Relaxed surfaces of SbY4Te4 (I4/m)

Miller indices refer to the conventional cell with roughly a = 9.6 Å, c = 6.1 Å. A slab's termination, or an adsorbate's site, needn't be the most stable one. Unless it was free, the lattice is the bulk crystal's, which may come from another functional.

A (001) slab with H added as an adsorbate (1 H, 3 Sb, 12 Te and 12 Y atoms), relaxed in r2SCAN with the first 18 atoms held:
28
Lattice="9.7135 0 0 0 9.7135 0 0 0 21.5083" pbc="T T F"
Sb 0 0 5.99
Te 5.806 1.873 6.332
Te 1.873 3.907 6.332
Te 7.84 5.806 6.332
Te 3.907 7.84 6.332
Y 2.822 0.981 6.541
Y 8.732 2.822 6.541
Y 0.981 6.892 6.541
Y 6.892 8.732 6.541
Te 2.833 0.93 9.504
Y 5.76 2.036 9.504
Te 8.784 2.833 9.504
Y 2.036 3.953 9.504
Sb 4.857 4.857 9.504
Y 7.678 5.76 9.504
Te 0.93 6.88 9.504
Y 3.953 7.678 9.504
Te 6.88 8.784 9.504
Y 2.856 0.987 12.49
Y 8.759 2.793 12.493
Y 0.981 6.901 12.494
Te 5.821 1.906 12.621
Te 1.892 3.914 12.648
Te 7.869 5.763 12.621
Te 3.869 7.828 12.602
Y 6.876 8.715 12.872
Sb 0.067 0.014 13.03
H 6.508 8.581 14.794

A (001) slab with H added as an adsorbate (1 H, 3 Sb, 12 Te and 12 Y atoms), relaxed in r2SCAN with the first 18 atoms held:
28
Lattice="9.7135 0 0 0 9.7135 0 0 0 21.5083" pbc="T T F"
Sb 0 0 5.99
Te 5.806 1.873 6.332
Te 1.873 3.907 6.332
Te 7.84 5.806 6.332
Te 3.907 7.84 6.332
Y 2.822 0.981 6.541
Y 8.732 2.822 6.541
Y 0.981 6.892 6.541
Y 6.892 8.732 6.541
Te 2.833 0.93 9.504
Y 5.76 2.036 9.504
Te 8.784 2.833 9.504
Y 2.036 3.953 9.504
Sb 4.857 4.857 9.504
Y 7.678 5.76 9.504
Te 0.93 6.88 9.504
Y 3.953 7.678 9.504
Te 6.88 8.784 9.504
H 3.048 6.857 11.126
Y 1.49 7.018 12.414
Y 3.006 1.083 12.533
Y 8.902 2.896 12.485
Y 7.097 8.806 12.51
Te 5.996 1.994 12.617
Te 8.164 5.93 12.616
Te 2.043 3.962 12.66
Sb 0.205 0.09 13.004
Te 4.239 8.151 13.268

A (001) slab with N added as an adsorbate (1 N, 3 Sb, 12 Te and 12 Y atoms), relaxed in r2SCAN with the first 18 atoms held:
28
Lattice="9.7135 0 0 0 9.7135 0 0 0 21.5083" pbc="T T F"
Sb 0 0 5.99
Te 5.806 1.873 6.332
Te 1.873 3.907 6.332
Te 7.84 5.806 6.332
Te 3.907 7.84 6.332
Y 2.822 0.981 6.541
Y 8.732 2.822 6.541
Y 0.981 6.892 6.541
Y 6.892 8.732 6.541
Te 2.833 0.93 9.504
Y 5.76 2.036 9.504
Te 8.784 2.833 9.504
Y 2.036 3.953 9.504
Sb 4.857 4.857 9.504
Y 7.678 5.76 9.504
Te 0.93 6.88 9.504
Y 3.953 7.678 9.504
Te 6.88 8.784 9.504
Y 3.002 1.042 12.481
Y 8.752 2.954 12.465
Te 7.647 5.674 12.538
Y 0.815 7.029 12.619
Te 3.9 7.865 12.625
Y 7.135 8.727 12.621
Te 5.907 1.863 12.658
Te 1.904 3.953 12.654
N 9.045 8.294 13.402
Sb 0.259 0.449 13.542

A (001) slab with N added as an adsorbate (1 N, 3 Sb, 12 Te and 12 Y atoms), relaxed in r2SCAN with the first 18 atoms held:
28
Lattice="9.7135 0 0 0 9.7135 0 0 0 21.5083" pbc="T T F"
Sb 0 0 5.99
Te 5.806 1.873 6.332
Te 1.873 3.907 6.332
Te 7.84 5.806 6.332
Te 3.907 7.84 6.332
Y 2.822 0.981 6.541
Y 8.732 2.822 6.541
Y 0.981 6.892 6.541
Y 6.892 8.732 6.541
Te 2.833 0.93 9.504
Y 5.76 2.036 9.504
Te 8.784 2.833 9.504
Y 2.036 3.953 9.504
Sb 4.857 4.857 9.504
Y 7.678 5.76 9.504
Te 0.93 6.88 9.504
Y 3.953 7.678 9.504
Te 6.88 8.784 9.504
N 8.133 6.438 11.695
Y 2.746 0.792 12.477
Y 8.626 2.511 12.496
Y 0.524 6.643 12.466
Y 6.918 8.212 12.456
Te 5.763 1.546 12.617
Te 1.74 3.742 12.623
Te 3.76 7.667 12.599
Sb 9.642 9.528 13.211
Te 7.633 5.402 13.503

A (001) slab (3 Sb, 12 Te and 12 Y atoms), relaxed in r2SCAN with the first 18 atoms held:
27
Lattice="9.7135 0 0 0 9.7135 0 0 0 21.5083" pbc="T T F"
Sb 0 0 5.99
Te 5.806 1.873 6.332
Te 1.873 3.907 6.332
Te 7.84 5.806 6.332
Te 3.907 7.84 6.332
Y 2.822 0.981 6.541
Y 8.732 2.822 6.541
Y 0.981 6.892 6.541
Y 6.892 8.732 6.541
Te 2.833 0.93 9.504
Y 5.76 2.036 9.504
Te 8.784 2.833 9.504
Y 2.036 3.953 9.504
Sb 4.857 4.857 9.504
Y 7.678 5.76 9.504
Te 0.93 6.88 9.504
Y 3.953 7.678 9.504
Te 6.88 8.784 9.504
Y 2.809 0.98 12.471
Y 8.729 2.815 12.469
Y 0.971 6.895 12.468
Y 6.886 8.732 12.468
Te 5.798 1.875 12.673
Te 1.869 3.91 12.669
Te 7.823 5.798 12.667
Te 3.901 7.839 12.672
Sb 9.705 9.711 13.047
